Relaxed structures from a DFT study of one Cd atom on free-standing monolayer 1H-TaS2 with two S vacancies, one in each face and as close as they can be

They can include metastable forms and reference structures, such as a clean host or a free molecule. Learned potentials proposed many of the starting structures, and made any amorphous part.

A slab (CdS30Ta16), relaxed in rev-vdW-DF2:
47
Lattice="13.3021 0 0 -6.6511 11.52 0 0 0 17" pbc="T T F"
S 10.047 0.015 6.55
S 11.661 2.813 6.55
S 3.252 0.028 6.567
S 6.643 0.008 6.591
S 1.641 2.817 6.577
S 4.972 2.88 6.572
S 8.314 2.88 6.599
S 0.013 5.739 6.568
S 3.322 5.762 6.576
S 6.642 5.775 6.572
S 9.966 5.764 6.591
S 1.688 8.64 6.567
S -1.683 8.652 6.6
S 5.032 8.691 6.578
S 8.253 8.69 6.568
Ta 1.613 0.931 8.122
Ta 8.358 0.938 8.137
Ta 4.977 0.975 8.135
Ta 11.631 0.965 8.125
Ta -0.019 3.798 8.142
Ta 3.326 3.847 8.138
Ta 10.017 3.814 8.137
Ta 6.635 3.851 8.137
Ta -1.627 6.689 8.138
Ta 1.654 6.725 8.141
Ta 4.982 6.716 8.139
Ta 8.294 6.722 8.135
Ta -3.382 9.633 8.138
Ta 0.046 9.585 8.138
Ta 3.351 9.638 8.143
Ta 6.651 9.659 8.122
S 3.269 0.019 9.706
S 6.643 0.011 9.686
S 10.024 0.007 9.732
S 1.639 2.833 9.703
S 11.657 2.836 9.731
S 4.973 2.878 9.707
S 8.311 2.882 9.683
S 0.011 5.742 9.713
S 3.325 5.76 9.707
S 6.644 5.774 9.708
S 9.963 5.762 9.686
S 1.684 8.64 9.713
S -1.682 8.651 9.676
S 5.017 8.684 9.703
S 8.27 8.68 9.706
Cd 13.278 0.014 10.45
